Relaxed structures from a DFT study of ZnEt2 adsorbed on fluorinated β-Ga2O3(010), with 2.9 terminal F and 8.7 bridging F per nm²

They can include metastable forms and reference structures, such as a clean host or a free molecule. Learned potentials proposed many of the starting structures, and made any amorphous part.

A slab (C4F32Ga48H10O56Zn), relaxed in r2SCAN+rVV10 with the first 48 atoms held:
151
Lattice="11.595 0 0 -2.9132 11.8541 0 0 0 34" pbc="T T F"
F 0.421 1.846 5.002
F 6.207 1.847 5.006
F 2.45 10.017 5.001
F 8.243 10.016 5
F 1.438 5.93 5.186
F 7.235 5.929 5.186
F 4.337 5.929 5.371
F 10.134 5.93 5.371
Ga 0.072 5.023 6.224
Ga 5.868 5.022 6.224
Ga 2.802 6.839 6.224
Ga 8.6 6.838 6.224
F 1.545 0.019 6.572
F 7.342 0.02 6.572
Ga 1.179 1.976 6.566
Ga 6.975 1.976 6.567
O 1.456 3.825 6.609
F 4.438 3.794 6.647
O 7.253 3.825 6.608
F 10.237 3.793 6.646
O 1.418 8.035 6.608
O 7.216 8.034 6.609
F -1.565 8.067 6.646
F 4.232 8.066 6.645
Ga 1.692 9.885 6.566
Ga 7.489 9.884 6.566
F 1.327 11.842 6.574
F 7.125 11.844 6.573
O 0.003 5.939 7.832
O 2.871 5.923 7.832
O 5.801 5.938 7.832
O 8.669 5.922 7.832
O 2.711 2.022 7.922
O 8.508 2.022 7.923
Ga 2.882 4.02 7.894
Ga 8.68 4.019 7.893
Ga -0.009 7.841 7.893
Ga 5.79 7.84 7.894
O 0.161 9.838 7.921
O 5.959 9.839 7.92
Ga 4.268 1.071 8.055
Ga 10.066 1.071 8.054
O 0.104 1.823 8.086
O 5.9 1.823 8.087
O 2.77 10.037 8.085
O 8.567 10.038 8.085
Ga -1.396 10.79 8.053
Ga 4.402 10.79 8.053
Ga -0.036 4.842 9.319
Ga 5.756 4.846 9.32
Ga 2.916 7.021 9.31
Ga 8.702 7.019 9.311
O 4.156 3.957 9.372
O 9.951 3.967 9.377
O -1.287 7.899 9.367
O 4.518 7.907 9.367
O 1.527 3.831 9.471
O 7.334 3.852 9.466
O 1.331 8.009 9.458
O 7.144 8.039 9.477
Ga 1.522 10.001 9.546
O 4.265 0.052 9.578
O 10.059 0.084 9.617
Ga 1.333 1.837 9.573
Ga 7.144 1.863 9.558
Ga 7.339 10.033 9.579
O -1.385 11.776 9.612
O 4.402 11.808 9.576
O 5.866 5.896 10.841
O 2.816 5.971 10.825
Ga 2.974 4.055 10.888
Ga 8.773 4.082 10.891
O 0.046 5.855 10.869
O 8.611 6.002 10.852
Ga -0.106 7.769 10.866
Ga 5.697 7.811 10.884
O 2.784 2.064 10.988
O 8.583 2.086 10.996
O 0.083 9.772 11.002
O 5.88 9.8 10.993
O 2.714 9.876 11.046
Ga 4.361 1.077 11.114
O 0.19 1.888 11.104
O 5.958 1.971 11.067
O 8.479 9.963 11.133
Ga 4.303 10.787 11.109
Ga 10.148 1.066 11.218
Ga -1.484 10.791 11.19
O 4.445 7.75 12.341
O -1.362 7.787 12.348
O 4.227 4.141 12.358
O 10.003 4.121 12.378
Ga 0.06 4.811 12.39
Ga 5.853 4.894 12.376
Ga 2.839 6.953 12.365
Ga 8.595 7.029 12.367
Ga 7.229 1.915 12.544
O 1.644 3.93 12.498
O 7.406 3.951 12.493
O 1.27 7.887 12.453
O 7.048 7.982 12.53
Ga 1.469 9.924 12.515
O 7.203 0.001 12.601
Ga 1.434 1.874 12.609
Ga 7.19 10.02 12.605
O 1.394 11.831 12.591
O 10.067 0.061 12.77
O -1.439 11.784 12.772
F -0.024 2.213 13.743
O 2.895 2.123 13.823
F 5.694 2.176 13.791
Ga -0.205 7.828 13.793
F 2.976 9.649 13.773
O 8.562 2.155 13.865
Ga 3.148 3.966 13.869
Ga 8.891 3.981 13.874
F 0.078 5.928 13.894
F 2.767 5.925 13.878
F 5.882 5.967 13.871
F 8.573 5.965 13.862
Ga 5.5 7.919 13.871
O 0.181 9.631 13.903
O 5.782 9.757 13.881
F 8.714 9.755 13.899
Ga 4.291 0.946 14.182
Ga 4.321 10.916 14.203
Ga -1.134 10.825 14.338
Ga 9.882 0.99 14.466
F 2.757 11.818 15.034
F 3.04 0.053 15.278
F -1.227 7.742 15.297
F 8.251 0.003 15.361
F 3.875 4.117 15.45
F 4.605 7.745 15.368
F 9.615 4.178 15.455
H 0.353 0.76 15.891
Zn 8.724 8.729 15.986
F -1.75 10.357 15.991
C 10.901 0.963 16.125
H 6.941 6.021 16.056
H 10.878 2.021 16.407
H 6.363 8.358 16.794
H 7.351 10.893 16.944
C 7.282 6.398 17.02
C 7.331 7.925 17.05
H 8.254 5.944 17.219
C 10.392 0.079 17.253
H 9.422 0.418 17.615
H 6.576 6.028 17.769
H 11.093 0.093 18.091
H 7.573 8.287 18.055

A slab (C4F32Ga48H10O56Zn), relaxed in r2SCAN+rVV10 with the first 48 atoms held:
151
Lattice="11.595 0 0 -2.9132 11.8541 0 0 0 34" pbc="T T F"
F 0.421 1.846 5.002
F 6.207 1.847 5.006
F 2.45 10.017 5.001
F 8.243 10.016 5
F 1.438 5.93 5.186
F 7.235 5.929 5.186
F 4.337 5.929 5.371
F 10.134 5.93 5.371
Ga 0.072 5.023 6.224
Ga 5.868 5.022 6.224
Ga 2.802 6.839 6.224
Ga 8.6 6.838 6.224
F 1.545 0.019 6.572
F 7.342 0.02 6.572
Ga 1.179 1.976 6.566
Ga 6.975 1.976 6.567
O 1.456 3.825 6.609
F 4.438 3.794 6.647
O 7.253 3.825 6.608
F 10.237 3.793 6.646
O 1.418 8.035 6.608
O 7.216 8.034 6.609
F -1.565 8.067 6.646
F 4.232 8.066 6.645
Ga 1.692 9.885 6.566
Ga 7.489 9.884 6.566
F 1.327 11.842 6.574
F 7.125 11.844 6.573
O 0.003 5.939 7.832
O 2.871 5.923 7.832
O 5.801 5.938 7.832
O 8.669 5.922 7.832
O 2.711 2.022 7.922
O 8.508 2.022 7.923
Ga 2.882 4.02 7.894
Ga 8.68 4.019 7.893
Ga -0.009 7.841 7.893
Ga 5.79 7.84 7.894
O 0.161 9.838 7.921
O 5.959 9.839 7.92
Ga 4.268 1.071 8.055
Ga 10.066 1.071 8.054
O 0.104 1.823 8.086
O 5.9 1.823 8.087
O 2.77 10.037 8.085
O 8.567 10.038 8.085
Ga -1.396 10.79 8.053
Ga 4.402 10.79 8.053
Ga 5.766 4.835 9.303
Ga -0.039 4.85 9.323
Ga 2.908 7.016 9.319
Ga 8.716 7.015 9.319
O 4.158 3.961 9.367
O 9.953 3.97 9.375
O -1.277 7.902 9.375
O 4.511 7.899 9.374
O 1.541 3.849 9.466
O 7.33 3.833 9.469
O 1.349 8.033 9.477
O 7.132 8.005 9.461
Ga 7.326 9.994 9.55
O 10.069 0.049 9.578
O 4.266 0.093 9.632
Ga 7.128 1.848 9.571
Ga 1.351 1.857 9.554
Ga 1.535 10.034 9.58
O -1.391 11.804 9.575
O 4.418 11.794 9.588
O 0.071 5.89 10.85
O 5.852 5.86 10.839
Ga 2.981 4.075 10.871
Ga 8.78 4.068 10.902
O 2.824 5.995 10.864
O 8.608 5.985 10.851
Ga -0.089 7.809 10.893
Ga 5.691 7.77 10.882
O 2.796 2.076 11.012
O 8.601 2.069 10.976
O 0.095 9.798 10.996
O 5.882 9.764 10.984
Ga 10.172 1.072 11.113
O 5.982 1.922 11.113
O 0.171 1.97 11.059
O 8.508 9.87 11.059
O 2.683 9.985 11.118
Ga -1.49 10.767 11.1
Ga 4.323 10.796 11.147
Ga 4.367 1.06 11.245
Ga 5.874 4.817 12.341
O 4.228 4.087 12.356
O 10.016 4.124 12.367
Ga 0.036 4.889 12.388
Ga 2.817 7.025 12.386
Ga 8.636 6.978 12.389
O -1.333 7.74 12.364
O 4.464 7.735 12.375
Ga 1.435 1.902 12.538
O 1.602 3.948 12.478
O 7.439 3.902 12.481
O 7.066 7.91 12.506
O 1.273 7.974 12.523
Ga 7.228 9.929 12.526
Ga 7.3 1.897 12.562
Ga 1.453 10.014 12.638
O -1.465 11.849 12.584
O 7.233 11.831 12.593
O 4.414 11.85 12.65
O 4.32 0.081 12.849
F -0.08 2.123 13.77
F 5.763 2.149 13.82
Ga 3.065 4 13.801
F 5.897 5.886 13.84
F 8.76 9.64 13.786
F 3.008 9.699 13.781
O 8.709 2.116 13.861
O 2.761 2.182 13.899
F 2.817 5.924 13.89
F 8.648 5.931 13.898
F 0.164 5.971 13.864
Ga -0.251 7.902 13.876
Ga 5.577 7.858 13.866
O -0.003 9.745 13.856
O 5.867 9.7 13.859
Ga 9.008 3.957 13.955
Ga 10.101 0.907 14.2
Ga -1.462 10.888 14.164
Ga 4.542 10.907 14.258
Ga 4.1 1.016 14.517
H 7.295 4.348 14.919
F 8.636 11.808 15.042
F 10.204 4.082 15.248
F 3.351 11.663 15.342
F -0.36 11.829 15.287
F 5.984 11.833 15.286
F 3.963 4.127 15.384
F -0.996 7.741 15.453
F 4.938 7.667 15.484
Zn 5.601 2.983 15.811
C 7.249 3.999 15.97
H 8.057 3.295 16.18
H 4.182 0.249 16.625
C 4.376 1.32 16.584
H 6.517 5.933 16.64
H 8.272 5.737 16.786
H 3.438 1.806 16.858
C 7.311 5.223 16.875
H 6.405 1.067 17.435
C 5.444 1.498 17.71
H 7.195 4.93 17.921
H 5.603 2.532 18.038
H 5.074 0.965 18.588

A slab (C4F32Ga48H10O56Zn), relaxed in r2SCAN+rVV10 with the first 48 atoms held:
151
Lattice="11.595 0 0 -2.9132 11.8541 0 0 0 34" pbc="T T F"
F 0.421 1.846 5.002
F 6.207 1.847 5.006
F 2.45 10.017 5.001
F 8.243 10.016 5
F 1.438 5.93 5.186
F 7.235 5.929 5.186
F 4.337 5.929 5.371
F 10.134 5.93 5.371
Ga 0.072 5.023 6.224
Ga 5.868 5.022 6.224
Ga 2.802 6.839 6.224
Ga 8.6 6.838 6.224
F 1.545 0.019 6.572
F 7.342 0.02 6.572
Ga 1.179 1.976 6.566
Ga 6.975 1.976 6.567
O 1.456 3.825 6.609
F 4.438 3.794 6.647
O 7.253 3.825 6.608
F 10.237 3.793 6.646
O 1.418 8.035 6.608
O 7.216 8.034 6.609
F -1.565 8.067 6.646
F 4.232 8.066 6.645
Ga 1.692 9.885 6.566
Ga 7.489 9.884 6.566
F 1.327 11.842 6.574
F 7.125 11.844 6.573
O 0.003 5.939 7.832
O 2.871 5.923 7.832
O 5.801 5.938 7.832
O 8.669 5.922 7.832
O 2.711 2.022 7.922
O 8.508 2.022 7.923
Ga 2.882 4.02 7.894
Ga 8.68 4.019 7.893
Ga -0.009 7.841 7.893
Ga 5.79 7.84 7.894
O 0.161 9.838 7.921
O 5.959 9.839 7.92
Ga 4.268 1.071 8.055
Ga 10.066 1.071 8.054
O 0.104 1.823 8.086
O 5.9 1.823 8.087
O 2.77 10.037 8.085
O 8.567 10.038 8.085
Ga -1.396 10.79 8.053
Ga 4.402 10.79 8.053
Ga -0.033 4.847 9.319
Ga 5.764 4.849 9.321
Ga 2.911 7.013 9.32
Ga 8.704 7.014 9.317
O 4.159 3.969 9.375
O 9.957 3.967 9.374
O -1.285 7.892 9.373
O 4.515 7.896 9.373
O 1.538 3.845 9.47
O 7.337 3.847 9.472
O 1.335 8.009 9.467
O 7.135 8.019 9.47
O 4.268 0.061 9.59
O 10.062 0.074 9.606
Ga 1.336 1.855 9.565
Ga 7.138 1.858 9.566
Ga 1.53 10.003 9.558
Ga 7.327 10.015 9.564
O -1.388 11.799 9.585
O 4.405 11.803 9.583
Ga 2.985 4.073 10.892
Ga 8.787 4.075 10.888
O 0.059 5.863 10.864
O 5.86 5.877 10.857
O 2.807 5.986 10.857
O 8.607 5.988 10.856
Ga -0.108 7.779 10.887
Ga 5.69 7.795 10.892
O 2.793 2.084 10.982
O 8.59 2.085 11.001
O 0.084 9.773 10.979
O 5.881 9.788 10.983
Ga 4.364 1.08 11.134
O 0.171 1.954 11.088
O 5.969 1.964 11.086
O 2.703 9.889 11.073
O 8.49 9.92 11.086
Ga -1.487 10.777 11.126
Ga 4.303 10.777 11.119
Ga 10.161 1.073 11.177
O 4.216 4.118 12.378
O 10.007 4.118 12.39
Ga 0.054 4.852 12.396
Ga 5.842 4.875 12.392
Ga 2.812 7 12.387
Ga 8.607 7.025 12.373
O -1.346 7.746 12.36
O 4.447 7.74 12.363
O 1.614 3.91 12.528
O 7.394 3.919 12.525
O 1.25 7.94 12.519
O 7.044 7.955 12.512
O 7.254 0.005 12.61
Ga 1.455 1.898 12.563
Ga 7.247 1.905 12.569
Ga 1.423 9.944 12.551
Ga 7.226 9.97 12.58
O 1.423 11.845 12.623
O -1.427 11.852 12.617
O 10.129 0.023 12.706
F -0.066 2.139 13.803
O 2.886 2.107 13.841
F 5.694 2.137 13.825
F 2.978 9.683 13.791
O 5.795 9.739 13.841
F 8.79 9.683 13.776
O 8.65 2.132 13.876
Ga 3.118 3.961 13.882
Ga 8.869 3.99 13.862
F 0.075 5.926 13.885
F 2.769 5.932 13.869
F 5.881 5.938 13.887
F 8.56 5.952 13.855
Ga -0.271 7.89 13.878
Ga 5.525 7.896 13.88
O 0.016 9.735 13.85
Ga 4.265 0.908 14.236
Ga -1.359 10.928 14.225
Ga 4.392 10.92 14.204
Ga 10.063 0.942 14.348
F -2.799 11.783 15.098
F 2.869 11.817 15.062
F 0.026 11.846 15.271
F 5.673 11.831 15.261
F 3.743 4.144 15.498
F 9.428 4.23 15.523
F -1.004 7.75 15.457
F 4.791 7.763 15.458
H 10.321 2.031 15.814
H 6.368 3.797 16.052
H 5.441 1.554 16.828
C 10.115 1.743 16.89
H 10.022 0.661 16.988
Zn 8.388 2.66 16.987
C 6.606 3.392 17.045
H 0.668 1.756 17.323
C 5.495 2.432 17.481
H 4.519 2.921 17.469
H -0.12 3.332 17.486
C -0.252 2.259 17.631
H 6.623 4.267 17.703
H 5.662 2.044 18.488
H -0.379 2.083 18.701

A slab (C4F32Ga48H10O56Zn), relaxed in r2SCAN+rVV10 with the first 48 atoms held:
151
Lattice="11.595 0 0 -2.9132 11.8541 0 0 0 34" pbc="T T F"
F 0.421 1.846 5.002
F 6.207 1.847 5.006
F 2.45 10.017 5.001
F 8.243 10.016 5
F 1.438 5.93 5.186
F 7.235 5.929 5.186
F 4.337 5.929 5.371
F 10.134 5.93 5.371
Ga 0.072 5.023 6.224
Ga 5.868 5.022 6.224
Ga 2.802 6.839 6.224
Ga 8.6 6.838 6.224
F 1.545 0.019 6.572
F 7.342 0.02 6.572
Ga 1.179 1.976 6.566
Ga 6.975 1.976 6.567
O 1.456 3.825 6.609
F 4.438 3.794 6.647
O 7.253 3.825 6.608
F 10.237 3.793 6.646
O 1.418 8.035 6.608
O 7.216 8.034 6.609
F -1.565 8.067 6.646
F 4.232 8.066 6.645
Ga 1.692 9.885 6.566
Ga 7.489 9.884 6.566
F 1.327 11.842 6.574
F 7.125 11.844 6.573
O 0.003 5.939 7.832
O 2.871 5.923 7.832
O 5.801 5.938 7.832
O 8.669 5.922 7.832
O 2.711 2.022 7.922
O 8.508 2.022 7.923
Ga 2.882 4.02 7.894
Ga 8.68 4.019 7.893
Ga -0.009 7.841 7.893
Ga 5.79 7.84 7.894
O 0.161 9.838 7.921
O 5.959 9.839 7.92
Ga 4.268 1.071 8.055
Ga 10.066 1.071 8.054
O 0.104 1.823 8.086
O 5.9 1.823 8.087
O 2.77 10.037 8.085
O 8.567 10.038 8.085
Ga -1.396 10.79 8.053
Ga 4.402 10.79 8.053
Ga -0.037 4.848 9.322
Ga 5.753 4.841 9.319
Ga 2.911 7.016 9.311
Ga 8.716 7.01 9.32
O 4.148 3.966 9.396
O 9.951 3.964 9.371
O -1.282 7.903 9.372
O 4.519 7.895 9.373
Ga 1.351 1.871 9.55
O 7.323 3.831 9.477
O 1.54 3.855 9.47
O 1.346 8.029 9.469
O 7.135 8.002 9.463
Ga 7.328 9.996 9.55
O 4.27 0.083 9.616
O 10.062 0.052 9.578
Ga 7.123 1.849 9.577
Ga 1.533 10.023 9.568
O -1.393 11.813 9.572
O 4.409 11.795 9.594
O 0.058 5.892 10.847
O 8.599 5.97 10.847
Ga 2.977 4.088 10.937
Ga 8.776 4.059 10.889
O 5.842 5.845 10.873
O 2.829 6.006 10.855
Ga -0.102 7.808 10.888
Ga 5.705 7.766 10.881
O 2.786 2.084 10.99
O 8.586 2.068 10.996
O 0.088 9.805 10.975
O 5.897 9.773 10.982
Ga 10.162 1.071 11.113
O 5.972 1.925 11.13
O 0.157 1.976 11.054
O 8.515 9.878 11.055
O 2.693 9.953 11.101
Ga -1.489 10.786 11.102
Ga 4.325 10.778 11.143
Ga 4.348 1.073 11.197
Ga 2.821 7.08 12.342
O 4.469 7.803 12.347
O 10.012 4.124 12.355
Ga 5.831 4.803 12.386
Ga 0.045 4.891 12.385
Ga 8.63 6.959 12.387
O -1.351 7.741 12.359
Ga 1.416 1.933 12.52
O 7.406 3.885 12.537
O 1.603 3.961 12.502
O 4.186 4.089 12.462
O 7.071 7.901 12.493
O 1.247 7.995 12.487
Ga 7.254 9.922 12.523
O 1.442 0.008 12.59
Ga 7.268 1.875 12.588
Ga 1.433 9.986 12.594
O 7.231 11.836 12.599
O 4.414 11.819 12.668
O 4.327 0.042 12.761
F -0.109 2.166 13.775
O 2.746 2.153 13.823
F 2.788 6.109 13.849
F 8.767 9.659 13.794
O -0.009 9.751 13.836
F 2.996 9.765 13.812
O 8.677 2.104 13.893
Ga 8.969 3.952 13.899
F 5.879 5.902 13.87
F 8.596 5.904 13.894
F 0.109 5.973 13.867
Ga 5.566 7.838 13.857
Ga -0.265 7.908 13.87
O 5.922 9.67 13.874
F 5.829 1.962 13.952
Ga 3.039 4.034 13.999
Ga 10.116 0.924 14.198
Ga 4.589 10.842 14.239
Ga -1.45 10.904 14.178
Ga 3.995 0.972 14.349
F 8.679 11.847 15.045
H 7.159 4.226 15.222
F 10.004 4.087 15.315
F -0.276 11.806 15.299
F 6.027 11.819 15.278
F -1.017 7.763 15.444
F 4.861 7.712 15.457
F 3.548 11.532 15.562
C 3.153 4.303 15.925
F 4.593 1.321 16.027
H 3.486 5.323 16.114
Zn 6.573 1.543 16.204
H 1.007 4.685 16.175
H 3.902 3.614 16.321
C 7.162 4.314 16.323
H 1.46 2.992 16.356
C 1.784 4.017 16.553
H 6.146 4.643 16.553
H 7.851 5.122 16.578
H 8.596 2.808 16.933
C 7.526 3 17.011
H 1.826 4.144 17.637
H 7.283 3.05 18.074

The free adsorbate (C4H10Zn), relaxed in r2SCAN+rVV10:
15
C4H10Zn
Zn -0.119 -0.164 -0.638
C -1.139 -2.048 1.353
C -1.392 -1.492 -0.054
H -1.882 -2.8 1.635
H -0.159 -2.522 1.433
H -1.176 -1.263 2.112
H -2.395 -1.055 -0.108
H -1.391 -2.31 -0.784
C 1.347 2.336 -0.235
C 1.156 1.167 -1.21
H 1.704 1.997 0.74
H 2.075 3.063 -0.607
H 0.414 2.877 -0.061
H 0.838 1.545 -2.188
H 2.116 0.67 -1.388
